Relaxed structures: Ag2CuSiTe4

A uniaxial stress strained Ag2CuSiTe4 along [001]. Positive strain is tensile. Indices refer to the conventional cell of the ordered crystal (I-42m). The atoms and the rest of the lattice relaxed, so that the only stress is the imposed one.

Ag2CuSiTe4 (I-42m), relaxed in r2SCAN+SOC:
{"group": "I-42m", "cell": {"a": 5.947, "c": 13.002}, "sites": [["Ag", "4d", 0, 0.5, 0.25], ["Cu", "2a", 0, 0, 0], ["Si", "2b", 0, 0, 0.5], ["Te", "8i", 0.2485, 0.2485, 0.613]]}

Ag2CuSiTe4 (I-42m), +1% uniaxial strain along [001], relaxed in r2SCAN:
{"group": "I-42m", "cell": {"a": 5.911, "c": 13.156}, "sites": [["Ag", "4d", 0, 0.5, 0.25], ["Cu", "2a", 0, 0, 0], ["Si", "2b", 0, 0, 0.5], ["Te", "8i", 0.2487, 0.2487, 0.6128]]}

Ag2CuSiTe4 (I-42m), +1% uniaxial strain along [001], relaxed in PBEsol:
{"group": "I-42m", "cell": {"a": 5.86, "c": 12.963}, "sites": [["Ag", "4d", 0, 0.5, 0.25], ["Cu", "2a", 0, 0, 0], ["Si", "2b", 0, 0, 0.5], ["Te", "8i", 0.249, 0.249, 0.1143]]}

Ag2CuSiTe4 (I-42m), +1% uniaxial strain along [001], relaxed in r2SCAN+SOC:
{"group": "I-42m", "cell": {"a": 5.921, "c": 13.132}, "sites": [["Ag", "4d", 0, 0.5, 0.25], ["Cu", "2a", 0, 0, 0], ["Si", "2b", 0, 0, 0.5], ["Te", "8i", 0.2487, 0.2487, 0.6128]]}

Ag2CuSiTe4 (I-42m), +1% uniaxial strain along [001], relaxed in HSE06:
{"group": "I-42m", "cell": {"a": 5.919, "c": 13.214}, "sites": [["Ag", "4d", 0, 0.5, 0.25], ["Cu", "2a", 0, 0, 0], ["Si", "2b", 0, 0, 0.5], ["Te", "8i", 0.2461, 0.2461, 0.6121]]}

Ag2CuSiTe4 (I-42m), +2% uniaxial strain along [001], relaxed in r2SCAN:
{"group": "I-42m", "cell": {"a": 5.886, "c": 13.286}, "sites": [["Ag", "4d", 0, 0.5, 0.25], ["Cu", "2a", 0, 0, 0], ["Si", "2b", 0, 0, 0.5], ["Te", "8i", 0.2489, 0.2489, 0.6126]]}

Ag2CuSiTe4 (I-42m), +2% uniaxial strain along [001], relaxed in PBEsol:
{"group": "I-42m", "cell": {"a": 5.833, "c": 13.091}, "sites": [["Ag", "4d", 0, 0.5, 0.25], ["Cu", "2a", 0, 0, 0], ["Si", "2b", 0, 0, 0.5], ["Te", "8i", 0.2488, 0.2488, 0.1141]]}

Ag2CuSiTe4 (I-42m), +2% uniaxial strain along [001], relaxed in r2SCAN+SOC:
{"group": "I-42m", "cell": {"a": 5.896, "c": 13.262}, "sites": [["Ag", "4d", 0, 0.5, 0.25], ["Cu", "2a", 0, 0, 0], ["Si", "2b", 0, 0, 0.5], ["Te", "8i", 0.2489, 0.2489, 0.6126]]}

Ag2CuSiTe4 (I-42m), +2% uniaxial strain along [001], relaxed in HSE06:
{"group": "I-42m", "cell": {"a": 5.893, "c": 13.344}, "sites": [["Ag", "4d", 0, 0.5, 0.25], ["Cu", "2a", 0, 0, 0], ["Si", "2b", 0, 0, 0.5], ["Te", "8i", 0.2463, 0.2463, 0.6119]]}

Ag2CuSiTe4 (I-42m), +3% uniaxial strain along [001], relaxed in r2SCAN:
{"group": "I-42m", "cell": {"a": 5.861, "c": 13.416}, "sites": [["Ag", "4d", 0, 0.5, 0.25], ["Cu", "2a", 0, 0, 0], ["Si", "2b", 0, 0, 0.5], ["Te", "8i", 0.2491, 0.2491, 0.6123]]}

Ag2CuSiTe4 (I-42m), +3% uniaxial strain along [001], relaxed in PBEsol:
{"group": "I-42m", "cell": {"a": 5.808, "c": 13.219}, "sites": [["Ag", "4d", 0, 0.5, 0.25], ["Cu", "2a", 0, 0, 0], ["Si", "2b", 0, 0, 0.5], ["Te", "8i", 0.2486, 0.2486, 0.1139]]}

Ag2CuSiTe4 (I-42m), +3% uniaxial strain along [001], relaxed in r2SCAN+SOC:
{"group": "I-42m", "cell": {"a": 5.871, "c": 13.392}, "sites": [["Ag", "4d", 0, 0.5, 0.25], ["Cu", "2a", 0, 0, 0], ["Si", "2b", 0, 0, 0.5], ["Te", "8i", 0.2491, 0.2491, 0.6124]]}

Ag2CuSiTe4 (I-42m), +3% uniaxial strain along [001], relaxed in HSE06:
{"group": "I-42m", "cell": {"a": 5.869, "c": 13.475}, "sites": [["Ag", "4d", 0, 0.5, 0.25], ["Cu", "2a", 0, 0, 0], ["Si", "2b", 0, 0, 0.5], ["Te", "8i", 0.2465, 0.2465, 0.6116]]}

Ag2CuSiTe4 (I-42m), +3% uniaxial strain along [001], other dimensions held, relaxed in r2SCAN:
{"group": "I-42m", "cell": {"a": 5.937, "c": 13.416}, "sites": [["Ag", "4d", 0, 0.5, 0.25], ["Cu", "2a", 0, 0, 0], ["Si", "2b", 0, 0, 0.5], ["Te", "8i", 0.2483, 0.2483, 0.6122]]}

Ag2CuSiTe4 (I-42m), +3% uniaxial strain along [001], other dimensions held, relaxed in PBEsol:
{"group": "I-42m", "cell": {"a": 5.886, "c": 13.219}, "sites": [["Ag", "4d", 0, 0.5, 0.25], ["Cu", "2a", 0, 0, 0], ["Si", "2b", 0, 0, 0.5], ["Te", "8i", 0.2492, 0.2492, 0.1138]]}

Ag2CuSiTe4 (I-42m), +3% uniaxial strain along [001], other dimensions held, relaxed in r2SCAN+SOC:
{"group": "I-42m", "cell": {"a": 5.948, "c": 13.392}, "sites": [["Ag", "4d", 0, 0.5, 0.25], ["Cu", "2a", 0, 0, 0], ["Si", "2b", 0, 0, 0.5], ["Te", "8i", 0.2483, 0.2483, 0.6122]]}

Ag2CuSiTe4 (I-42m), +3% uniaxial strain along [001], other dimensions held, relaxed in HSE06:
{"group": "I-42m", "cell": {"a": 5.945, "c": 13.475}, "sites": [["Ag", "4d", 0, 0.5, 0.25], ["Cu", "2a", 0, 0, 0], ["Si", "2b", 0, 0, 0.5], ["Te", "8i", 0.2454, 0.2454, 0.6114]]}
